Relaxed point defects in La3SnO6 (R-3)

Each is one defect in a periodic cell, named by the atoms that it adds and removes. Nearby atoms may have rearranged, and its site needn't be the most stable one. Unless it was free, the lattice is the bulk crystal's, which may come from another functional.

One interstitial La atom (La19O36Sn6, charge +1), loosely relaxed in r2SCAN:
61
Lattice="5.1497 -8.9196 0 -5.1497 -8.9196 0 0 0 -11.4401" pbc="T T T"
Sn -5.128 -8.938 -11.191
O -1.344 -13.295 -10.659
O -0.493 -9.974 -10.675
O 1.831 -12.34 -10.601
La 1.092 -8.254 -9.994
La -2.538 -5.782 -9.963
La 1.419 -3.905 -10.01
O 0.515 -1.566 -9.85
O 3.572 -8.609 -9.841
O -4.069 -7.742 -9.781
Sn 0.048 -11.942 -9.414
La -1.017 -15.206 -9.309
La 3.368 -11.124 -9.319
La -2.322 -9.456 -9.33
O -0.93 -7.37 -8.956
O 1.677 -6.092 -8.957
O -0.721 -4.462 -8.961
O 0.885 -14.084 -8.518
O -2.542 -11.647 -8.493
O 1.505 -9.966 -8.506
Sn 0 -5.974 -7.641
La -5.114 -8.953 -7.539
O -0.9 -15.769 -6.991
O 3.794 -10.781 -6.987
O -2.844 -9.227 -6.996
O 0.64 -7.537 -6.391
O -1.672 -5.726 -6.404
O 1.05 -4.683 -6.361
La 0.984 -14.266 -6.182
La -2.502 -11.609 -6.198
La 1.569 -9.898 -6.191
La -1.601 -8.013 -5.342
La 2.565 -6.361 -5.341
La -0.937 -3.556 -5.318
O 1.676 -12.159 -5.157
O -1.035 -13.276 -5.116
O -0.602 -10.374 -5.146
O 2.788 -8.65 -4.587
O -3.739 -7.046 -4.631
O 1.007 -2.222 -4.603
Sn -5.111 -8.949 -4.504
Sn 0.021 -11.922 -3.869
O -1.684 -8.123 -3.049
O -0.97 -3.383 -3.027
O 2.421 -6.355 -2.941
O 0.647 -13.499 -2.612
O -1.647 -11.7 -2.56
O 1.08 -10.597 -2.574
La 2.729 -8.672 -2.268
La -3.552 -7.004 -2.26
La 0.941 -2.338 -2.281
Sn 0.34 -6.035 -2.139
La -1.475 -13.896 -1.51
La 2.487 -12.341 -1.498
La -0.909 -9.614 -1.536
O 0.832 -7.797 -0.966
O 1.277 -4.452 -0.974
O -0.583 -16.191 -0.853
O 4.008 -10.305 -0.822
O -3.371 -9.289 -0.812
O -2.262 -5.683 -0.813

One interstitial La atom (La19O36Sn6, charge +2, atomic moments summing to 0.6 μB), loosely relaxed in r2SCAN:
61
Lattice="5.1497 -8.9196 0 -5.1497 -8.9196 0 0 0 -11.4401" pbc="T T T"
Sn -5.136 -8.941 -11.187
O -1.362 -13.341 -10.674
O -0.517 -9.936 -10.693
O 1.873 -12.337 -10.606
La 1.08 -8.266 -9.979
La 1.438 -3.909 -9.994
La -2.54 -5.767 -9.944
O 3.572 -8.615 -9.826
O -4.083 -7.742 -9.768
O 0.521 -1.558 -9.836
Sn 0.06 -11.948 -9.455
La -1.027 -15.207 -9.299
La 3.375 -11.123 -9.296
La -2.319 -9.455 -9.322
O -0.939 -7.368 -8.929
O 1.677 -6.098 -8.934
O -0.716 -4.455 -8.934
O 0.865 -14.053 -8.512
O -2.501 -11.648 -8.489
O 1.481 -10.006 -8.5
Sn -0.001 -5.974 -7.623
La -5.101 -8.941 -7.522
O -0.872 -15.792 -6.971
O 3.812 -10.727 -6.951
O -2.875 -9.241 -6.975
O 0.654 -7.534 -6.366
O -1.679 -5.739 -6.377
O 1.043 -4.67 -6.339
La 0.991 -14.266 -6.191
La -2.508 -11.613 -6.204
La 1.568 -9.89 -6.197
La -1.586 -8.032 -5.346
La 2.575 -6.344 -5.348
La -0.956 -3.561 -5.325
O 1.681 -12.157 -5.175
O -0.603 -10.373 -5.161
O -1.031 -13.277 -5.134
O 2.934 -8.662 -4.652
O -3.835 -7.177 -4.725
O 0.946 -2.078 -4.684
Sn -5.114 -8.951 -4.362
Sn 0.024 -11.923 -3.887
O -1.704 -8.095 -3.053
O -0.938 -3.397 -3.032
O 2.403 -6.373 -2.948
O 0.661 -13.504 -2.633
O -1.657 -11.701 -2.583
O 1.083 -10.587 -2.591
La 2.707 -8.67 -2.258
La 0.944 -2.362 -2.271
La -3.54 -6.987 -2.242
Sn 0.34 -6.037 -2.114
La -1.474 -13.899 -1.519
La 2.5 -12.337 -1.503
La -0.918 -9.603 -1.547
O 0.853 -7.819 -0.972
O 1.286 -4.429 -0.983
O -0.592 -16.214 -0.885
O 4.014 -10.298 -0.846
O -3.392 -9.283 -0.837
O -2.288 -5.691 -0.809

O in place of one La atom (La17O37Sn6, charge +3), loosely relaxed in r2SCAN:
60
Lattice="5.1497 -8.9196 0 -5.1497 -8.9196 0 0 0 -11.4401" pbc="T T T"
O -1.214 -12.846 -10.828
O 1.857 -12.114 -10.683
O -3.799 -7.667 -10.64
O -0.606 -9.934 -10.546
O 3.296 -8.977 -10.532
O 0.633 -1.58 -10.172
La 1.118 -8.156 -9.927
La -2.681 -5.508 -9.884
La 1.677 -3.93 -9.878
Sn 0.005 -11.707 -9.55
O -4.189 -7.304 -9.24
La 3.551 -10.921 -9.091
La -2.616 -9.169 -9.035
O -1.138 -7.251 -8.852
O 1.46 -6.038 -8.915
O -0.798 -4.284 -8.803
O 1.251 -10.237 -8.474
O 0.823 -13.18 -8.37
O -1.861 -11.47 -8.397
Sn -0.112 -5.921 -7.606
O 3.893 -10.38 -6.726
O -3.323 -9.28 -6.694
O -0.67 -16.104 -6.406
La 0.801 -14.307 -6.41
O 0.596 -7.53 -6.324
O -1.799 -5.754 -6.308
O 0.962 -4.578 -6.316
La -2.599 -11.559 -6.141
La 1.527 -9.867 -6.138
Sn 5.109 -8.969 -5.606
La 2.519 -6.345 -5.308
La -1.071 -3.601 -5.291
La -1.634 -8.005 -5.244
O -1.081 -13.261 -5.128
O 1.649 -12.142 -5.065
O -0.695 -10.334 -5.076
O 3.153 -8.705 -4.557
O 0.588 -1.86 -4.629
O -3.902 -7.709 -4.431
Sn -0.03 -11.948 -3.819
O 1.832 -6.304 -2.977
O -0.638 -4.251 -3.004
O -1.224 -7.432 -2.934
O -1.717 -11.727 -2.568
O 0.621 -13.512 -2.511
O 0.981 -10.576 -2.506
La 0.991 -2.481 -2.363
La 2.542 -8.597 -2.291
La -3.579 -6.932 -2.266
Sn -0.009 -5.972 -1.876
La 2.543 -12.266 -1.479
O 4.139 -10.388 -1.456
O -0.663 -16.332 -1.353
La -1.546 -13.951 -1.381
La -0.985 -9.565 -1.381
O -3.471 -9.263 -1.329
O 0.624 -7.717 -0.827
O -1.855 -5.589 -0.816
O 1.226 -4.567 -0.784
Sn 5.07 -9.044 -0.091

O in place of one La atom (La17O37Sn6, charge +1), loosely relaxed in r2SCAN:
60
Lattice="5.1497 -8.9196 0 -5.1497 -8.9196 0 0 0 -11.4401" pbc="T T T"
O -1.267 -12.816 -10.867
O -3.808 -7.612 -10.903
O 1.796 -12.066 -10.727
O -0.632 -9.895 -10.585
O 3.311 -8.922 -10.548
O 0.596 -1.543 -10.162
La 1.088 -8.115 -9.943
La -2.869 -5.561 -9.867
La 1.652 -3.855 -9.897
Sn -0.063 -11.632 -9.58
La 3.484 -10.928 -9.15
La -2.797 -8.917 -8.988
O -0.979 -7.27 -8.936
O 1.495 -5.958 -8.929
O -0.863 -4.269 -8.777
O -1.912 -11.395 -8.452
O 1.24 -10.171 -8.506
O 0.724 -13.071 -8.395
O -3.555 -6.871 -8.17
Sn -0.111 -5.899 -7.637
O 3.846 -10.39 -6.763
O -3.39 -9.366 -6.652
La 0.826 -14.47 -6.547
O -0.816 -16.178 -6.374
O 0.609 -7.534 -6.346
O 0.992 -4.564 -6.35
La -2.6 -11.571 -6.2
La 1.506 -9.858 -6.159
O -1.674 -5.752 -6.203
Sn 5.065 -8.998 -5.582
La -1.683 -7.994 -5.254
La 2.492 -6.331 -5.297
La -1.105 -3.605 -5.324
O -1.142 -13.264 -5.114
O 1.652 -12.112 -5.05
O -0.712 -10.331 -5.094
O 0.526 -1.883 -4.633
O 3.112 -8.777 -4.524
O -3.933 -7.719 -4.438
Sn -0.046 -11.979 -3.854
O -1.238 -7.461 -2.952
O 1.801 -6.302 -2.971
O -0.668 -4.273 -3.039
O -1.731 -11.762 -2.586
O 0.605 -13.532 -2.505
O 0.94 -10.602 -2.506
La 0.962 -2.508 -2.403
La 2.522 -8.629 -2.275
La -3.575 -6.975 -2.177
Sn -0.042 -5.977 -1.893
O -0.729 -16.329 -1.452
La 2.516 -12.278 -1.497
O -3.484 -9.377 -1.49
La -1.578 -13.96 -1.417
O 4.12 -10.397 -1.426
La -1.021 -9.6 -1.401
O 0.601 -7.717 -0.853
O -1.861 -5.581 -0.868
O 1.197 -4.564 -0.798
Sn 5.107 -8.985 -0.105

O in place of one La atom (La17O37Sn6, charge +2, atomic moments summing to 0.9 μB), loosely relaxed in r2SCAN:
60
Lattice="5.1497 -8.9196 0 -5.1497 -8.9196 0 0 0 -11.4401" pbc="T T T"
O -1.274 -12.834 -10.877
O 1.784 -12.103 -10.714
O -3.883 -7.634 -10.721
O -0.664 -9.898 -10.565
O 3.272 -8.933 -10.525
O 0.577 -1.58 -10.179
La 1.088 -8.158 -9.951
La -2.869 -5.575 -9.922
La 1.633 -3.907 -9.923
Sn -0.069 -11.683 -9.583
La 3.487 -10.95 -9.137
La -2.765 -9.094 -9.058
O 1.41 -6.022 -8.964
O -1.141 -7.224 -8.86
O -0.876 -4.282 -8.792
O -1.918 -11.444 -8.461
O 1.207 -10.234 -8.501
O 0.7 -13.194 -8.426
O -3.261 -6.958 -7.986
Sn -0.127 -5.87 -7.611
O 3.843 -10.374 -6.766
O -3.411 -9.423 -6.699
O -0.717 -16.122 -6.431
La 0.849 -14.342 -6.434
O 0.6 -7.523 -6.378
O 1.002 -4.554 -6.36
La -2.599 -11.579 -6.188
La 1.501 -9.849 -6.164
O -1.668 -5.691 -6.167
Sn 5.078 -8.98 -5.625
La -1.696 -7.983 -5.311
La 2.516 -6.336 -5.326
La -1.083 -3.569 -5.284
O -1.103 -13.274 -5.115
O 1.641 -12.124 -5.086
O -0.706 -10.324 -5.104
O 3.128 -8.715 -4.57
O 0.533 -1.849 -4.614
O -3.916 -7.692 -4.479
Sn -0.042 -11.95 -3.848
O -1.239 -7.444 -2.973
O 1.804 -6.298 -2.995
O -0.675 -4.237 -3.001
O -1.731 -11.732 -2.597
O 0.615 -13.512 -2.523
O 0.961 -10.581 -2.526
La 0.962 -2.462 -2.375
La 2.529 -8.604 -2.302
La -3.583 -6.963 -2.242
Sn -0.041 -5.974 -1.906
La 2.519 -12.263 -1.491
O -0.717 -16.313 -1.426
La -1.58 -13.945 -1.437
O 4.114 -10.362 -1.423
La -1.016 -9.573 -1.42
O -3.477 -9.311 -1.442
O 0.6 -7.72 -0.851
O -1.879 -5.598 -0.859
O 1.194 -4.567 -0.808
Sn 5.079 -8.961 -0.083

One interstitial O atom (La18O37Sn6, charge -2), loosely relaxed in r2SCAN:
61
Lattice="5.1497 -8.9196 0 -5.1497 -8.9196 0 0 0 -11.4401" pbc="T T T"
Sn -0.012 -17.804 -11.356
O -0.017 -5.929 -10.804
O -1.713 -14.028 -10.594
O -1.004 -9.277 -10.586
O 2.433 -12.257 -10.483
O -4.081 -7.572 -10.057
O 0.599 -1.551 -10.109
O 3.473 -8.635 -10.035
La 0.854 -8.052 -9.984
La -2.269 -5.675 -9.975
La 1.47 -4.078 -9.936
Sn 0.391 -11.944 -9.699
La -0.952 -15.467 -9.032
La 3.666 -10.886 -9.001
La -2.652 -9.302 -9.021
O 0.801 -13.694 -8.541
O 1.276 -10.376 -8.542
O -1.133 -7.282 -8.496
O 1.743 -6.214 -8.492
O -0.634 -4.259 -8.532
O -2.375 -11.566 -8.416
Sn -0.008 -5.907 -7.395
O -0.652 -15.886 -6.689
O 3.845 -10.402 -6.698
O -3.255 -9.196 -6.632
La 1.488 -9.819 -6.151
O 0.559 -7.505 -6.175
O -1.672 -5.609 -6.156
La 1.021 -14.185 -6.138
La -2.562 -11.608 -6.126
O 1.054 -4.639 -6.109
Sn -5.07 -8.881 -5.499
La 2.595 -6.343 -5.26
La -1.627 -7.956 -5.241
La -0.977 -3.452 -5.248
O -0.996 -13.213 -5.124
O 1.654 -12.05 -5.118
O -0.67 -10.323 -5.134
O 2.579 -8.604 -4.616
O -3.674 -6.932 -4.639
O 0.914 -2.171 -4.634
Sn -0.021 -11.858 -3.821
O -1.612 -7.969 -2.979
O 2.586 -6.278 -2.991
O -1.003 -3.501 -2.98
O 0.623 -13.414 -2.572
O -1.682 -11.62 -2.571
O 1.017 -10.564 -2.542
La 2.655 -8.555 -2.332
La -3.615 -6.904 -2.319
La 0.932 -2.297 -2.313
La -1.541 -13.882 -1.45
La 2.488 -12.187 -1.462
Sn 0.025 -5.908 -1.457
La -0.99 -9.522 -1.434
O -0.589 -16.256 -1.169
O -3.526 -9.166 -1.182
O 4.059 -10.2 -1.137
O 0.907 -8.082 -0.903
O -2.351 -5.582 -0.881
O 1.414 -4.071 -0.91

One interstitial O atom (La18O37Sn6), loosely relaxed in r2SCAN:
61
Lattice="5.1497 -8.9196 0 -5.1497 -8.9196 0 0 0 -11.4401" pbc="T T T"
O -1.104 -13.343 -10.596
O 1.915 -12.108 -10.602
O -0.731 -10.181 -10.545
O 0.676 -1.603 -10.452
O 3.512 -8.726 -10.063
O -4.1 -7.605 -10.091
La -2.583 -5.606 -9.967
La 1.009 -8.437 -9.902
La 1.65 -3.761 -9.896
Sn 0.096 -11.896 -9.538
La -1.007 -15.363 -9.167
O -1.045 -7.313 -9.056
O 1.687 -6.143 -9.082
O -0.627 -4.396 -9.076
La 3.766 -10.986 -8.999
La -2.647 -9.34 -9.02
O 0.8 -13.652 -8.545
O 1.25 -10.439 -8.502
O -1.653 -11.69 -8.429
Sn 0.012 -5.961 -7.778
O 0.831 -1.852 -7.824
O -0.988 -15.371 -6.954
O 3.553 -10.838 -6.67
O -2.587 -9.172 -6.714
O 0.636 -7.556 -6.588
O -1.672 -5.689 -6.554
O 1.033 -4.697 -6.423
La 0.902 -14.248 -6.155
La -2.488 -11.597 -6.221
Sn 0.189 -0.54 -6.221
La 1.469 -9.933 -6.118
La 2.5 -6.342 -5.327
La -0.993 -3.698 -5.274
La -1.484 -7.865 -5.242
O -1.086 -13.254 -4.978
O 1.652 -12.208 -4.993
O -0.641 -10.346 -5.006
O 0.773 -2.063 -4.771
O 2.579 -8.562 -4.619
O -3.515 -6.887 -4.602
Sn -0.038 -11.904 -3.779
O 2.037 -6.206 -2.9
O -0.766 -4.001 -2.909
O -1.219 -7.543 -2.826
O 0.574 -13.42 -2.473
O -1.722 -11.605 -2.544
O 0.998 -10.575 -2.513
La 2.534 -8.54 -2.333
La -3.578 -6.833 -2.325
La 0.949 -2.348 -2.293
Sn -0.024 -5.944 -1.754
La -1.603 -13.859 -1.478
La 2.486 -12.192 -1.464
La -0.977 -9.549 -1.426
O 4.065 -10.2 -1.329
O -3.487 -9.09 -1.328
O -0.681 -16.204 -1.174
O -2.417 -5.522 -0.787
O 0.864 -8.276 -0.71
O 1.568 -3.952 -0.726
Sn -0.017 -17.806 -0.019

One interstitial O atom (La18O37Sn6, charge -1, atomic moments summing to 0.8 μB), loosely relaxed in r2SCAN:
61
Lattice="5.1497 -8.9196 0 -5.1497 -8.9196 0 0 0 -11.4401" pbc="T T T"
Sn -0.011 -17.802 -11.346
O -0.015 -5.934 -10.797
O -1.7 -13.997 -10.595
O -0.951 -9.314 -10.584
O 2.373 -12.26 -10.481
O -4.075 -7.572 -10.071
O 0.598 -1.567 -10.135
O 3.469 -8.636 -10.049
La 0.871 -8.039 -9.98
La -2.269 -5.686 -9.955
La 1.455 -4.092 -9.925
Sn 0.366 -11.939 -9.642
La -0.949 -15.463 -9.055
La 3.653 -10.897 -9.031
La -2.641 -9.324 -9.049
O 0.819 -13.723 -8.49
O 1.297 -10.364 -8.471
O -1.095 -7.305 -8.454
O -0.664 -4.284 -8.483
O -2.413 -11.589 -8.37
O 1.743 -6.195 -8.44
Sn -0.009 -5.918 -7.339
O -0.65 -15.94 -6.727
O 3.89 -10.373 -6.741
O -3.246 -9.199 -6.701
La 1.021 -14.223 -6.136
La -2.616 -11.569 -6.12
La 1.527 -9.796 -6.15
O 0.61 -7.509 -6.076
O -1.696 -5.659 -6.08
O 1.015 -4.604 -6.036
Sn 0.009 -17.797 -5.63
La 2.632 -6.296 -5.259
O -1.002 -13.207 -5.16
O 1.654 -12.052 -5.155
O -0.659 -10.318 -5.168
La -1.653 -8.007 -5.241
La -1.016 -3.438 -5.232
O 3.015 -8.638 -4.681
O -3.886 -7.173 -4.649
O 0.777 -1.888 -4.64
Sn -0.023 -11.855 -3.857
O -1.615 -7.942 -2.979
O 2.555 -6.291 -2.997
O -0.989 -3.506 -2.973
O 0.622 -13.413 -2.614
O -1.69 -11.61 -2.619
O 1.034 -10.539 -2.612
La 2.675 -8.55 -2.323
La -3.616 -6.905 -2.301
La 0.924 -2.279 -2.289
La -1.561 -13.872 -1.458
La 2.483 -12.188 -1.463
Sn 0.015 -5.906 -1.455
La -0.97 -9.508 -1.443
O -0.599 -16.258 -1.173
O -3.52 -9.153 -1.175
O 4.057 -10.197 -1.133
O 0.917 -8.078 -0.91
O -2.355 -5.564 -0.872
O 1.416 -4.069 -0.909

One La vacancy (La17O36Sn6, charge +1), loosely relaxed in r2SCAN:
59
Lattice="5.1497 -8.9196 0 -5.1497 -8.9196 0 0 0 -11.4401" pbc="T T T"
Sn -5.125 -8.944 -11.338
O -1.102 -12.867 -10.825
O 1.879 -12.033 -10.603
O -0.585 -9.931 -10.499
O 3.388 -8.926 -10.319
O -3.921 -7.694 -10.248
O 0.694 -1.675 -10.078
La 1.188 -8.228 -9.928
La -2.844 -5.576 -9.91
La 1.757 -3.95 -9.906
Sn 0.054 -11.726 -9.527
La 3.596 -10.994 -9.117
La -2.543 -9.21 -9.117
O 1.432 -6.082 -8.95
O -1.222 -7.247 -8.794
O -0.794 -4.318 -8.827
O 0.791 -13.295 -8.374
O -1.833 -11.528 -8.418
O 1.252 -10.267 -8.428
Sn -0.132 -5.907 -7.622
O 3.931 -10.369 -6.771
O -3.308 -9.255 -6.804
O -0.689 -16.085 -6.543
La 0.865 -14.3 -6.309
O 0.62 -7.518 -6.339
O -1.763 -5.724 -6.261
O 1.002 -4.578 -6.337
La -2.604 -11.567 -6.17
La 1.545 -9.84 -6.154
Sn 5.141 -8.926 -5.696
La 2.592 -6.352 -5.363
La -1.668 -8.054 -5.288
La -1.053 -3.505 -5.311
O -1.084 -13.259 -5.211
O 1.635 -12.117 -5.218
O -0.682 -10.362 -5.213
O 0.701 -1.75 -4.68
O 3.233 -8.722 -4.626
O -3.941 -7.543 -4.608
Sn -0.014 -11.921 -3.915
O -0.894 -3.626 -3.078
O -1.49 -7.999 -3.022
O 2.259 -6.345 -2.984
O 0.638 -13.49 -2.707
O -1.679 -11.703 -2.651
O 1.039 -10.579 -2.639
La 2.747 -8.66 -2.295
La -3.518 -7.02 -2.269
La 0.955 -2.388 -2.324
Sn 0.358 -6.052 -1.908
La 2.501 -12.282 -1.501
La -0.921 -9.621 -1.453
La -1.394 -13.917 -1.434
O -0.566 -16.324 -1.266
O 4.195 -10.305 -1.236
O -3.433 -9.289 -1.189
O 0.889 -7.943 -0.86
O 1.479 -4.429 -0.799
O -2.552 -5.535 -0.715

One La vacancy (La17O36Sn6, charge +3), loosely relaxed in r2SCAN:
59
Lattice="5.1497 -8.9196 0 -5.1497 -8.9196 0 0 0 -11.4401" pbc="T T T"
O -1.208 -12.868 -10.842
O 1.87 -12.143 -10.701
O -0.59 -9.944 -10.539
O 3.34 -8.96 -10.493
O -3.842 -7.666 -10.469
O 0.668 -1.633 -10.172
La -2.709 -5.595 -9.965
La 1.162 -8.199 -9.946
La 1.676 -3.968 -9.909
Sn 0.028 -11.763 -9.564
La 3.581 -10.969 -9.123
La -2.594 -9.212 -9.11
O 1.415 -6.091 -8.952
O -1.258 -7.246 -8.791
O -0.811 -4.313 -8.836
O 1.267 -10.311 -8.478
O 0.814 -13.326 -8.445
O -1.838 -11.511 -8.428
Sn -0.13 -5.917 -7.623
O 3.92 -10.376 -6.743
O -3.299 -9.264 -6.748
O -0.626 -16.08 -6.421
La 0.845 -14.256 -6.364
O 0.625 -7.527 -6.36
O 0.994 -4.568 -6.363
O -1.772 -5.731 -6.274
La -2.563 -11.551 -6.166
La 1.561 -9.864 -6.149
Sn -0.006 -0.038 -5.625
La -1.601 -7.988 -5.255
La 2.537 -6.335 -5.319
La -1.019 -3.597 -5.291
O -1.054 -13.246 -5.131
O 1.679 -12.126 -5.088
O -0.665 -10.317 -5.086
O 3.19 -8.69 -4.58
O 0.631 -1.844 -4.648
O -3.86 -7.698 -4.456
Sn 0.004 -11.922 -3.826
O 1.873 -6.293 -2.987
O -0.619 -4.225 -2.999
O -1.176 -7.43 -2.934
O -1.68 -11.701 -2.581
O 0.67 -13.497 -2.542
O 1.034 -10.556 -2.53
La 2.631 -8.59 -2.286
La -3.544 -6.955 -2.266
La 1.013 -2.419 -2.348
Sn 0.031 -5.964 -1.892
La 2.576 -12.245 -1.489
La -1.507 -13.924 -1.415
O 4.185 -10.344 -1.408
La -0.939 -9.563 -1.402
O -0.619 -16.294 -1.343
O -3.405 -9.26 -1.347
O 0.676 -7.72 -0.835
O -1.831 -5.592 -0.828
O 1.253 -4.555 -0.812
Sn 0.016 -0.03 -0.012

One La vacancy (La17O36Sn6, charge -1), loosely relaxed in r2SCAN:
59
Lattice="5.1497 -8.9196 0 -5.1497 -8.9196 0 0 0 -11.4401" pbc="T T T"
Sn 0.009 -0.039 -11.386
O -1.085 -12.947 -10.771
O 1.83 -12.026 -10.627
O -0.661 -9.955 -10.524
O 3.409 -8.928 -10.316
O -3.976 -7.707 -10.238
O 0.695 -1.669 -10.097
La 1.18 -8.273 -9.951
La -2.913 -5.581 -9.904
La 1.748 -3.942 -9.877
Sn 0.025 -11.726 -9.539
La 3.556 -11.04 -9.13
La -2.567 -9.206 -9.104
O 1.455 -6.12 -9.11
O -0.781 -4.373 -9.071
O -1.243 -7.243 -8.937
O -1.831 -11.51 -8.475
O 1.184 -10.26 -8.515
O 0.8 -13.241 -8.363
Sn -0.116 -5.905 -7.784
O 3.662 -10.77 -6.83
O -3.136 -9.173 -6.697
O 1.049 -4.583 -6.617
O 0.585 -7.485 -6.545
O -0.693 -15.953 -6.426
O -1.702 -5.656 -6.43
La 0.916 -14.192 -6.233
La -2.519 -11.57 -6.153
La 1.566 -9.93 -6.174
Sn -4.955 -8.64 -5.435
La 2.475 -6.326 -5.376
La -1.505 -7.952 -5.309
La -0.936 -3.566 -5.31
O -1.067 -13.231 -5.121
O 1.655 -12.147 -5.069
O -0.643 -10.352 -5.114
O -3.622 -7.061 -4.67
O 2.504 -8.517 -4.607
O 1.036 -2.514 -4.572
Sn -0.008 -11.914 -3.831
O -1.442 -7.973 -3.016
O -0.874 -3.827 -2.959
O 2.146 -6.195 -2.923
O 0.624 -13.497 -2.625
O -1.626 -11.708 -2.517
O 1.048 -10.599 -2.547
La 2.657 -8.618 -2.334
La -3.473 -6.977 -2.28
La 0.992 -2.473 -2.303
Sn 0.299 -5.97 -1.8
La 2.508 -12.271 -1.491
La -1.392 -13.935 -1.395
La -0.93 -9.616 -1.446
O -0.569 -16.315 -1.304
O 4.168 -10.301 -1.288
O -3.439 -9.267 -1.213
O 0.908 -8.036 -0.846
O 1.472 -4.377 -0.759
O -2.604 -5.548 -0.687

One La vacancy (La17O36Sn6, charge -3), loosely relaxed in r2SCAN:
59
Lattice="5.1497 -8.9196 0 -5.1497 -8.9196 0 0 0 -11.4401" pbc="T T T"
O -1.209 -13.033 -10.723
O -0.83 -9.553 -10.605
O 1.944 -12.164 -10.501
O 3.35 -8.844 -10.539
O -3.88 -7.715 -10.394
O 0.59 -1.614 -10.288
La 1.098 -8.193 -9.991
La -2.646 -5.668 -9.967
La 1.564 -3.954 -9.948
Sn 0.074 -12.142 -9.316
La 3.579 -10.861 -9.108
La -2.616 -9.27 -9.124
O 1.443 -6.096 -8.995
O -0.751 -4.33 -8.922
O -1.204 -7.264 -8.776
O 0.894 -13.92 -8.467
O -2.663 -11.502 -8.418
O 1.675 -9.738 -8.437
Sn -0.104 -5.907 -7.652
O 3.79 -10.703 -6.749
O -3.168 -9.149 -6.613
O -0.671 -16.054 -6.361
O 0.577 -7.481 -6.404
O 1.038 -4.667 -6.417
O -1.698 -5.666 -6.318
La 0.948 -14.291 -6.203
La -2.555 -11.587 -6.153
La 1.589 -9.875 -6.185
Sn -4.951 -8.73 -5.384
La -1.511 -7.981 -5.284
La 2.52 -6.35 -5.343
La -0.96 -3.556 -5.28
O -1.041 -13.257 -5.124
O 1.636 -12.152 -5.116
O -0.642 -10.358 -5.119
O 2.522 -8.557 -4.573
O -3.608 -7.039 -4.623
O 1.042 -2.528 -4.557
Sn 0.001 -11.913 -3.84
O -1.489 -8.019 -3.016
O 2.39 -6.231 -2.964
O -1.023 -3.587 -2.994
O 0.659 -13.471 -2.572
O -1.632 -11.73 -2.518
O 1.036 -10.591 -2.519
La 2.68 -8.609 -2.335
La -3.449 -6.944 -2.288
La 0.938 -2.447 -2.319
Sn 0.354 -6.009 -2.137
O -0.533 -16.253 -1.365
La -1.419 -13.933 -1.41
La 2.517 -12.228 -1.435
O 4.138 -10.253 -1.361
La -0.976 -9.586 -1.438
O -3.475 -9.263 -1.334
O 0.831 -7.783 -1.013
O 1.335 -4.486 -0.906
O -2.262 -5.565 -0.826
Sn 0.003 -17.828 -0.045

One La vacancy (La17O36Sn6, charge -2, atomic moments summing to 0.8 μB), loosely relaxed in r2SCAN:
59
Lattice="5.1497 -8.9196 0 -5.1497 -8.9196 0 0 0 -11.4401" pbc="T T T"
Sn 0.004 -0.009 -11.418
O -1.17 -12.944 -10.808
O 1.891 -12.067 -10.595
O -0.709 -9.817 -10.524
O 3.382 -8.875 -10.402
O -3.924 -7.697 -10.307
O 0.636 -1.628 -10.173
La 1.15 -8.224 -9.963
La -2.791 -5.604 -9.916
La 1.642 -3.94 -9.92
Sn 0.045 -11.831 -9.528
La 3.563 -10.947 -9.112
La -2.604 -9.236 -9.102
O 1.449 -6.103 -9.046
O -0.763 -4.342 -8.99
O -1.222 -7.249 -8.88
O -2.3 -11.511 -8.454
O 1.454 -10.012 -8.488
O 0.876 -13.474 -8.382
Sn -0.115 -5.91 -7.719
O 3.729 -10.735 -6.786
O -3.156 -9.162 -6.642
O 0.579 -7.497 -6.483
O 1.033 -4.643 -6.498
O -0.667 -16.01 -6.385
O -1.699 -5.675 -6.369
La 0.94 -14.248 -6.205
La 1.582 -9.913 -6.175
La -2.547 -11.598 -6.141
Sn -4.927 -8.675 -5.393
La 2.51 -6.345 -5.38
La -1.503 -7.98 -5.288
La -0.948 -3.557 -5.302
O -1.051 -13.254 -5.127
O 1.645 -12.155 -5.092
O -0.643 -10.367 -5.138
O 2.502 -8.541 -4.586
O -3.598 -7.054 -4.624
O 1.034 -2.523 -4.555
Sn -0.008 -11.917 -3.842
O -1.489 -8.056 -3.012
O 2.309 -6.241 -2.966
O -0.979 -3.634 -2.998
O 0.64 -13.488 -2.605
O -1.637 -11.718 -2.528
O 1.028 -10.591 -2.534
La 2.677 -8.632 -2.341
La -3.45 -6.971 -2.262
La 0.948 -2.458 -2.31
Sn 0.357 -6.027 -2.017
La 2.502 -12.249 -1.48
La -1.409 -13.941 -1.428
La -0.962 -9.628 -1.428
O -0.547 -16.291 -1.334
O 4.146 -10.27 -1.301
O -3.457 -9.274 -1.247
O 0.861 -7.883 -0.934
O 1.383 -4.469 -0.852
O -2.433 -5.553 -0.737
